Relaxed point defects in TiGeO3 (R-3)

Each is one defect in a periodic cell, named by the atoms that it adds and removes. Nearby atoms may have rearranged, and its site needn't be the most stable one. Unless it was free, the lattice is the bulk crystal's, which may come from another functional.

One O vacancy (Ge12O35Ti12, charge +2), loosely relaxed in r2SCAN+rVV10:
59
Lattice="4.9644 -8.5987 0 -2.4822 -7.1656 6.4629 -7.4467 -1.4331 -6.4629" pbc="T T T"
Ge -5.065 -3.011 -5.301
O -1.691 -8.615 -4.291
O -6.687 -2.863 -4.273
O -4.15 -9.987 -4.233
O -4.214 -7.148 -4.223
O -6.564 -5.683 -4.227
O -4.11 -4.318 -4.212
Ti -2.537 -10.018 -3.172
Ti -5.003 -8.577 -3.189
Ti -0.102 -8.551 -3.241
Ti -7.43 -4.277 -3.211
Ti -2.47 -4.27 -3.158
Ti -4.956 -5.713 -3.08
O 1.685 -8.642 -2.317
O -0.817 -9.985 -2.188
O -0.768 -7.159 -2.182
O -8.308 -5.722 -2.151
O -3.225 -2.765 -2.208
O -3.287 -11.46 -2.116
O -5.848 -9.998 -2.084
O -3.329 -8.613 -2.117
O -5.779 -7.157 -2.08
O -3.295 -5.673 -2.084
O -0.798 -4.391 -2.143
O -5.811 -4.286 -2.102
Ge 2.485 -7.181 -1.295
Ge 0.05 -11.396 -1.172
Ge -4.969 -11.472 -1.13
Ge -7.511 -7.19 -1.143
Ge -2.444 -7.177 -1.143
Ge 0.362 -3.549 -0.961
Ge -4.978 -5.699 1.093
Ge -5.057 -14.307 1.199
Ge -2.5 -9.988 1.161
Ge 2.483 -9.982 1.196
Ge 0.201 -5.718 1.203
O -6.681 -8.578 2
O -4.087 -7.231 2.043
O -1.601 -5.662 1.994
O -1.701 -14.336 2.094
O 0.873 -12.874 2.115
O -1.637 -11.501 2.076
O -4.157 -12.845 2.169
O 3.334 -11.47 2.186
O -4.097 -9.996 2.243
O 0.784 -9.987 2.17
O 0.818 -7.205 2.234
O -1.71 -8.635 2.285
Ti -2.382 -6.982 2.92
Ti -5.161 -8.575 2.952
Ti -2.484 -12.91 3.095
Ti 0.01 -11.485 3.062
Ti 2.494 -12.792 3.308
Ti -0.043 -8.631 3.395
O 1.696 -14.401 4.158
O -0.871 -12.822 4.254
O 1.615 -11.501 4.294
O -0.756 -10.134 4.341
O -0.945 -7.189 4.266

One O vacancy (Ge12O35Ti12), loosely relaxed in r2SCAN+rVV10:
59
Lattice="4.9644 -8.5987 0 -2.4822 -7.1656 6.4629 -7.4467 -1.4331 -6.4629" pbc="T T T"
O -4.119 -10.006 -4.267
O -1.659 -8.629 -4.285
O -4.175 -7.149 -4.269
O -6.584 -5.704 -4.272
O -4.129 -4.324 -4.263
O -6.667 -2.867 -4.288
Ti -4.976 -8.587 -3.3
Ti -0.019 -8.572 -3.321
Ti -7.456 -4.308 -3.294
Ti -2.466 -4.318 -3.257
Ti -2.491 -10.039 -3.123
Ti -4.961 -5.716 -3.102
O -0.813 -10.004 -2.179
O 1.682 -8.641 -2.216
O -8.291 -5.725 -2.165
O -0.818 -4.308 -2.151
O -3.233 -2.838 -2.165
O -3.272 -11.477 -2.13
O -5.805 -10.009 -2.132
O -3.326 -8.621 -2.146
O -5.771 -7.176 -2.136
O -0.77 -7.182 -2.145
O -3.309 -5.704 -2.115
O -5.812 -4.308 -2.138
Ge -4.963 -11.487 -1.16
Ge 0.038 -11.441 -1.176
Ge -7.478 -7.189 -1.178
Ge -2.459 -7.193 -1.155
Ge 2.508 -7.212 -1.207
Ge -4.985 -14.318 1.198
Ge -7.49 -10.088 1.172
Ge -2.484 -10.061 1.165
Ge 2.491 -10.019 1.193
Ge -4.977 -5.71 1.151
Ge 0.046 -5.703 1.164
O -1.694 -14.321 2.146
O -6.6 -8.558 2.098
O -4.114 -7.21 2.069
O -1.702 -5.696 2.098
O -4.127 -12.895 2.203
O 0.854 -12.875 2.156
O -1.64 -11.512 2.154
O 3.317 -11.482 2.188
O -4.129 -10.038 2.189
O 0.807 -10.025 2.176
O -1.658 -8.636 2.194
O 0.827 -7.187 2.177
Ti -2.454 -7.16 3.039
Ti 0.001 -11.471 3.162
Ti -5.013 -8.601 3.176
Ti -2.461 -12.888 3.317
Ti 2.467 -12.912 3.306
Ti 0.017 -8.619 3.342
O 1.693 -14.391 4.272
O -0.816 -12.898 4.287
O 1.627 -11.502 4.31
O -0.815 -10.059 4.303
O -0.9 -7.208 4.273
Ge -2.587 -9.839 5.061

One O vacancy (Ge12O35Ti12, charge +1, atomic moments summing to 0.6 μB), loosely relaxed in r2SCAN+rVV10:
59
Lattice="4.9644 -8.5987 0 -2.4822 -7.1656 6.4629 -7.4467 -1.4331 -6.4629" pbc="T T T"
O -4.128 -10.009 -4.258
O -1.667 -8.626 -4.283
O -4.179 -7.151 -4.262
O -6.57 -5.694 -4.273
O -4.113 -4.328 -4.256
O -6.676 -2.87 -4.288
Ti -4.969 -8.583 -3.283
Ti -0.06 -8.555 -3.279
Ti -7.447 -4.308 -3.281
Ti -2.475 -4.323 -3.237
Ti -2.504 -10.043 -3.136
Ti -4.967 -5.724 -3.095
O -0.815 -10.004 -2.183
O 1.685 -8.658 -2.246
O -8.292 -5.729 -2.164
O -3.24 -2.826 -2.184
O -3.276 -11.479 -2.13
O -5.815 -10.004 -2.125
O -3.328 -8.625 -2.138
O -5.768 -7.173 -2.127
O -0.773 -7.181 -2.14
O -3.308 -5.695 -2.107
O -5.811 -4.307 -2.137
O -0.814 -4.332 -2.13
Ge 0.043 -11.437 -1.175
Ge -7.48 -7.195 -1.167
Ge 2.51 -7.227 -1.233
Ge -4.956 -11.466 -1.144
Ge -2.473 -7.19 -1.144
Ge 0.112 -5.704 1.145
Ge -4.991 -14.311 1.199
Ge -7.52 -10.132 1.159
Ge -2.478 -10.043 1.17
Ge 2.479 -10.015 1.193
Ge -4.986 -5.7 1.157
O -1.704 -14.331 2.147
O -6.633 -8.581 2.076
O -4.104 -7.229 2.088
O -1.66 -5.696 2.067
O -4.122 -12.879 2.204
O 0.861 -12.874 2.161
O -1.639 -11.51 2.157
O 3.319 -11.492 2.187
O -4.102 -10.023 2.222
O 0.792 -10.022 2.178
O -1.67 -8.634 2.22
O 0.829 -7.194 2.188
Ti -2.418 -7.078 2.989
Ti 0.001 -11.472 3.15
Ti -5.092 -8.61 3.084
Ti -2.454 -12.89 3.294
Ti 2.472 -12.857 3.329
Ti 0.011 -8.61 3.348
O 1.709 -14.405 4.233
O -0.815 -12.901 4.273
O 1.629 -11.499 4.318
O -0.799 -10.076 4.327
O -0.904 -7.202 4.271
Ge -2.551 -9.902 5.076
